Relaxed structures from a DFT study of H2O adsorbed on amorphous SiO2 with 4.1 Si-CH3 per nm²

They can include metastable forms and reference structures, such as a clean host or a free molecule. Learned potentials proposed many of the starting structures, and made any amorphous part.

A slab (C6H26O55Si29), relaxed in r2SCAN+rVV10 with the first 34 atoms held:
116
Lattice="12.0481 0 0 -0.1842 12.0409 0 0 0 28" pbc="T T F"
H 6.495 8.504 5
H 1.397 2.37 5.221
H 5.891 4.253 5.189
H 11.44 11.547 5.236
O 0.269 11.591 5.618
O 0.771 2.226 5.933
O 8.161 3.645 6.092
H 10.633 4.226 6.212
Si 6.606 3.958 6.436
Si 6.571 8.685 6.449
Si 0.771 0.764 6.654
O 7.192 10.182 6.744
H 2.94 4.14 6.884
Si 9.444 3.98 7.027
O 5.941 2.668 7.147
O 7.549 7.546 7.092
O 5.076 8.57 7.086
O 2.237 0.405 7.21
O 6.488 5.182 7.481
O 9.145 0.083 7.704
O 11.695 0.874 7.784
O 9.067 5.368 7.81
O 3.884 10.753 7.875
O 9.703 2.679 7.951
Si 7.654 6.183 7.968
Si 7.948 10.878 8
Si 3.326 0.06 8.346
Si 10.2 1.178 8.301
Si 4.285 9.267 8.312
O 8.806 9.659 8.647
O 2.967 8.441 8.835
O 6.863 11.426 9.101
O 5.329 9.28 9.562
O 2.308 11.819 9.685
Si 2.997 4.305 8.335
O 2.989 5.899 8.481
O 4.467 1.167 8.657
Si 5.354 2.519 8.662
O 4.371 3.752 8.985
O 1.784 3.624 9.168
O 7.33 6.448 9.531
Si 2.841 7.032 9.593
O 6.517 2.624 9.803
O 10.331 1.084 9.901
Si 9.224 9.485 10.204
O 1.418 6.822 10.338
O 10.699 10.054 10.444
O 11.712 3.267 10.569
O 4.15 7.024 10.579
Si 1.283 3.34 10.687
O 9.046 7.972 10.71
Si 7.102 11.449 10.711
O 9.02 3.14 10.812
Si 10.446 2.334 10.929
Si 4.983 8.403 10.918
Si 7.579 2.401 11.007
Si 7.709 7.086 10.967
Si 2.026 0.321 11.132
O 7.922 0.835 11.066
O 8.199 10.349 11.093
O 1.975 1.955 11.212
O 0.337 11.862 11.359
O 6.424 7.958 11.509
O 1.641 4.602 11.672
O 5.878 11.215 11.736
H 4.718 5.348 11.781
Si 1.166 6.161 11.809
O 3.964 9.246 11.845
Si 11.449 10.622 11.758
O 8.065 5.997 12.082
O 0.317 9.371 12.214
O 2.795 11.662 12.245
O 10.734 1.787 12.408
H 5.505 4.165 12.365
O 11.716 6.212 12.443
O 7.029 2.736 12.506
O 4.797 4.788 12.562
O 1.949 7.215 12.789
Si 3.381 10.306 12.932
O 10.399 11.217 12.862
H 10.373 4.328 13.179
H 8.893 3.466 13.292
Si 1.159 8.555 13.332
Si 5.992 11.195 13.399
Si 10.304 0.674 13.506
Si 8.557 5.863 13.645
H 7.12 9.091 13.7
H 8.32 10.371 13.71
O 8.741 1.004 13.839
C 9.454 4.253 13.762
O 6.193 0.683 13.903
Si 7.323 1.828 13.88
O 2.266 9.587 13.866
O 4.568 10.654 13.942
Si 11.325 6.649 14.008
O 9.735 6.966 14.006
C 7.32 10.108 14.041
H 6.251 5.574 14.438
O 0.068 8.037 14.4
H 6.827 7.215 14.693
H 0.329 0.723 14.801
H 9.716 3.962 14.777
H 11.972 4.381 14.835
C 7.115 6.163 14.751
C 11.315 0.836 15.03
H 7.29 10.113 15.134
C 11.958 5.399 15.22
C 7.058 2.793 15.419
H 6.069 3.254 15.377
H 11.17 1.809 15.502
H 0.935 5.676 15.476
H 7.787 3.565 15.636
H 11.049 0.064 15.754
H 7.346 5.945 15.795
H 11.377 5.41 16.145
H 7.051 2.079 16.246

A slab (C6H26O55Si29), relaxed in r2SCAN+rVV10 with the first 34 atoms held:
116
Lattice="12.0481 0 0 -0.1842 12.0409 0 0 0 28" pbc="T T F"
H 6.495 8.504 5
H 1.397 2.37 5.221
H 5.891 4.253 5.189
H 11.44 11.547 5.236
O 0.269 11.591 5.618
O 0.771 2.226 5.933
O 8.161 3.645 6.092
H 10.633 4.226 6.212
Si 6.606 3.958 6.436
Si 6.571 8.685 6.449
Si 0.771 0.764 6.654
O 7.192 10.182 6.744
H 2.94 4.14 6.884
Si 9.444 3.98 7.027
O 5.941 2.668 7.147
O 7.549 7.546 7.092
O 5.076 8.57 7.086
O 2.237 0.405 7.21
O 6.488 5.182 7.481
O 9.145 0.083 7.704
O 11.695 0.874 7.784
O 9.067 5.368 7.81
O 3.884 10.753 7.875
O 9.703 2.679 7.951
Si 7.654 6.183 7.968
Si 7.948 10.878 8
Si 3.326 0.06 8.346
Si 10.2 1.178 8.301
Si 4.285 9.267 8.312
O 8.806 9.659 8.647
O 2.967 8.441 8.835
O 6.863 11.426 9.101
O 5.329 9.28 9.562
O 2.308 11.819 9.685
Si 2.997 4.305 8.335
O 2.987 5.898 8.479
O 4.467 1.166 8.66
Si 5.356 2.519 8.665
O 4.366 3.745 8.986
O 1.782 3.622 9.172
O 7.334 6.456 9.527
Si 2.851 7.03 9.595
O 6.515 2.624 9.809
O 10.334 1.085 9.901
Si 9.227 9.488 10.204
O 1.425 6.809 10.341
O 10.704 10.056 10.441
O 11.716 3.259 10.589
O 4.151 7.028 10.579
Si 1.284 3.338 10.69
O 9.049 7.976 10.714
Si 7.108 11.456 10.71
O 9.019 3.143 10.815
Si 10.438 2.33 10.936
Si 4.987 8.395 10.916
Si 7.572 2.411 11.021
Si 7.712 7.087 10.964
Si 2.031 0.316 11.133
O 7.921 0.842 11.062
O 8.207 10.358 11.093
O 1.996 1.958 11.229
O 0.342 11.865 11.364
O 6.43 7.96 11.512
O 1.666 4.591 11.685
O 5.887 11.216 11.741
Si 1.176 6.155 11.812
Si 11.455 10.618 11.755
O 3.976 9.246 11.851
O 8.074 5.989 12.069
O 0.332 9.368 12.199
O 2.809 11.664 12.243
O 10.722 1.773 12.411
O 11.727 6.196 12.446
O 7.048 2.73 12.527
O 1.955 7.208 12.796
Si 3.386 10.302 12.933
O 10.409 11.202 12.867
H 3.304 2.539 13.181
H 10.396 4.307 13.192
H 8.914 3.444 13.3
Si 1.162 8.552 13.327
Si 5.999 11.189 13.401
Si 10.303 0.658 13.512
Si 8.567 5.841 13.628
H 7.105 9.081 13.741
H 8.32 10.346 13.701
O 8.734 0.965 13.842
C 9.47 4.238 13.764
O 6.183 0.683 13.906
H 4.295 1.667 13.939
Si 7.333 1.822 13.889
O 2.268 9.585 13.863
O 4.57 10.661 13.945
O 3.709 2.427 14.046
Si 11.327 6.642 14.007
O 9.734 6.951 14.001
C 7.323 10.103 14.054
O 0.061 8.039 14.387
H 6.296 5.421 14.455
H 6.72 7.125 14.579
C 7.101 6.111 14.715
H 0.333 0.76 14.798
H 9.72 3.961 14.786
H -0.057 4.385 14.852
C 11.316 0.834 15.032
H 7.309 10.136 15.146
C 11.961 5.405 15.23
H 11.144 1.797 15.514
C 7.086 2.751 15.451
H 6.062 3.132 15.46
H 0.932 5.692 15.498
H 7.767 3.571 15.642
H 11.078 0.047 15.751
H 7.338 5.985 15.773
H 11.371 5.414 16.149
H 7.174 2.031 16.269

A slab (C6H26O55Si29), relaxed in r2SCAN+rVV10 with the first 34 atoms held:
116
Lattice="12.0481 0 0 -0.1842 12.0409 0 0 0 28" pbc="T T F"
H 6.495 8.504 5
H 1.397 2.37 5.221
H 5.891 4.253 5.189
H 11.44 11.547 5.236
O 0.269 11.591 5.618
O 0.771 2.226 5.933
O 8.161 3.645 6.092
H 10.633 4.226 6.212
Si 6.606 3.958 6.436
Si 6.571 8.685 6.449
Si 0.771 0.764 6.654
O 7.192 10.182 6.744
H 2.94 4.14 6.884
Si 9.444 3.98 7.027
O 5.941 2.668 7.147
O 7.549 7.546 7.092
O 5.076 8.57 7.086
O 2.237 0.405 7.21
O 6.488 5.182 7.481
O 9.145 0.083 7.704
O 11.695 0.874 7.784
O 9.067 5.368 7.81
O 3.884 10.753 7.875
O 9.703 2.679 7.951
Si 7.654 6.183 7.968
Si 7.948 10.878 8
Si 3.326 0.06 8.346
Si 10.2 1.178 8.301
Si 4.285 9.267 8.312
O 8.806 9.659 8.647
O 2.967 8.441 8.835
O 6.863 11.426 9.101
O 5.329 9.28 9.562
O 2.308 11.819 9.685
Si 2.999 4.307 8.334
O 2.998 5.901 8.471
O 4.469 1.165 8.658
Si 5.355 2.517 8.663
O 4.365 3.742 8.991
O 1.78 3.634 9.171
O 7.333 6.451 9.528
Si 2.853 7.029 9.589
O 6.516 2.623 9.806
O 10.344 1.096 9.902
Si 9.223 9.484 10.205
O 1.423 6.8 10.326
O 10.699 10.057 10.444
O 11.718 3.283 10.598
O 4.149 7.025 10.578
Si 1.289 3.339 10.689
O 9.046 7.972 10.713
Si 7.104 11.452 10.711
O 9.02 3.144 10.821
Si 10.447 2.341 10.938
Si 4.983 8.394 10.916
Si 7.579 2.402 11.011
Si 7.707 7.086 10.966
Si 2.03 0.316 11.134
O 7.931 0.837 11.058
O 8.2 10.351 11.093
O 1.986 1.955 11.213
O 0.341 11.862 11.363
O 6.427 7.961 11.509
O 1.696 4.594 11.685
O 5.881 11.225 11.739
Si 1.18 6.157 11.802
O 3.969 9.247 11.844
Si 11.45 10.62 11.758
O 8.065 5.992 12.077
O 0.318 9.367 12.209
O 2.8 11.661 12.246
O 10.736 1.783 12.413
O 11.734 6.181 12.439
O 7.022 2.724 12.51
H 5.213 3.764 12.73
H 3.769 4.276 12.706
O 1.958 7.213 12.78
Si 3.386 10.302 12.932
O 10.402 11.214 12.864
H 10.369 4.311 13.184
H 8.885 3.455 13.302
O 4.551 4.218 13.264
Si 1.163 8.551 13.326
Si 5.995 11.192 13.402
Si 10.303 0.67 13.51
Si 8.557 5.856 13.638
H 7.123 9.086 13.693
H 8.323 10.366 13.71
O 8.74 0.998 13.839
C 9.449 4.244 13.765
O 6.195 0.676 13.916
Si 7.322 1.823 13.89
O 2.267 9.584 13.862
O 4.571 10.649 13.944
Si 11.333 6.631 14
O 9.745 6.951 13.993
C 7.323 10.101 14.039
O 0.074 8.021 14.389
H 6.259 5.543 14.459
C 7.114 6.161 14.742
H 6.804 7.204 14.656
H 0.326 0.718 14.811
H 9.707 3.961 14.783
H 11.955 4.362 14.848
C 11.311 0.831 15.036
H 7.291 10.101 15.132
C -0.081 5.386 15.216
C 7.052 2.791 15.424
H 6.06 3.247 15.365
H 0.954 5.648 15.45
H 11.164 1.804 15.508
H 7.776 3.566 15.645
H 11.042 0.059 15.759
H 7.355 5.977 15.79
H 11.406 5.422 16.152
H 7.039 2.08 16.253

A slab (C6H26O55Si29), relaxed in r2SCAN+rVV10 with the first 34 atoms held:
116
Lattice="12.0481 0 0 -0.1842 12.0409 0 0 0 28" pbc="T T F"
H 6.495 8.504 5
H 1.397 2.37 5.221
H 5.891 4.253 5.189
H 11.44 11.547 5.236
O 0.269 11.591 5.618
O 0.771 2.226 5.933
O 8.161 3.645 6.092
H 10.633 4.226 6.212
Si 6.606 3.958 6.436
Si 6.571 8.685 6.449
Si 0.771 0.764 6.654
O 7.192 10.182 6.744
H 2.94 4.14 6.884
Si 9.444 3.98 7.027
O 5.941 2.668 7.147
O 7.549 7.546 7.092
O 5.076 8.57 7.086
O 2.237 0.405 7.21
O 6.488 5.182 7.481
O 9.145 0.083 7.704
O 11.695 0.874 7.784
O 9.067 5.368 7.81
O 3.884 10.753 7.875
O 9.703 2.679 7.951
Si 7.654 6.183 7.968
Si 7.948 10.878 8
Si 3.326 0.06 8.346
Si 10.2 1.178 8.301
Si 4.285 9.267 8.312
O 8.806 9.659 8.647
O 2.967 8.441 8.835
O 6.863 11.426 9.101
O 5.329 9.28 9.562
O 2.308 11.819 9.685
Si 2.997 4.305 8.335
O 2.988 5.899 8.479
O 4.468 1.165 8.66
Si 5.356 2.518 8.665
O 4.366 3.744 8.986
O 1.782 3.624 9.171
O 7.334 6.456 9.527
Si 2.851 7.03 9.595
O 6.515 2.624 9.809
O 10.334 1.085 9.901
Si 9.227 9.488 10.204
O 1.425 6.809 10.34
O 10.704 10.056 10.441
O 11.716 3.259 10.588
O 4.151 7.028 10.58
Si 1.284 3.339 10.689
O 9.049 7.977 10.715
Si 7.108 11.456 10.71
O 9.02 3.144 10.814
Si 10.438 2.331 10.935
Si 4.987 8.396 10.916
Si 7.573 2.411 11.02
Si 7.711 7.088 10.964
Si 2.03 0.317 11.133
O 7.922 0.843 11.061
O 8.207 10.358 11.093
O 1.997 1.959 11.228
O 0.341 11.868 11.363
O 6.43 7.96 11.512
O 1.666 4.591 11.684
O 5.887 11.218 11.741
Si 1.176 6.155 11.811
Si 11.456 10.62 11.755
O 3.976 9.247 11.851
O 8.073 5.989 12.068
O 0.336 9.372 12.197
O 2.807 11.666 12.244
O 10.722 1.774 12.411
O 11.726 6.197 12.444
O 7.049 2.731 12.526
O 1.954 7.209 12.795
Si 3.386 10.303 12.933
O 10.41 11.203 12.867
H 3.333 2.586 13.152
H 10.396 4.309 13.191
H 8.915 3.444 13.299
Si 1.162 8.554 13.326
Si 5.999 11.19 13.401
Si 10.303 0.659 13.512
Si 8.567 5.841 13.627
H 7.104 9.083 13.74
H 8.32 10.348 13.7
O 8.735 0.966 13.842
C 9.471 4.238 13.764
O 6.183 0.685 13.904
H 4.315 1.701 13.908
Si 7.334 1.823 13.888
O 2.269 9.585 13.864
O 4.569 10.662 13.944
O 3.753 2.478 14.011
Si 11.326 6.644 14.005
O 9.733 6.952 13.999
C 7.322 10.105 14.053
O 0.059 8.041 14.384
H 6.295 5.422 14.452
H 6.721 7.126 14.58
C 7.1 6.111 14.714
H 0.333 0.755 14.799
H 9.721 3.962 14.786
H -0.056 4.388 14.85
C 11.317 0.835 15.032
H 7.309 10.138 15.145
C 11.961 5.407 15.228
C 7.085 2.753 15.45
H 11.148 1.802 15.51
H 6.065 3.145 15.451
H 0.932 5.695 15.497
H 7.773 3.567 15.646
H 11.073 0.053 15.753
H 7.336 5.983 15.771
H 11.37 5.415 16.147
H 7.159 2.033 16.268
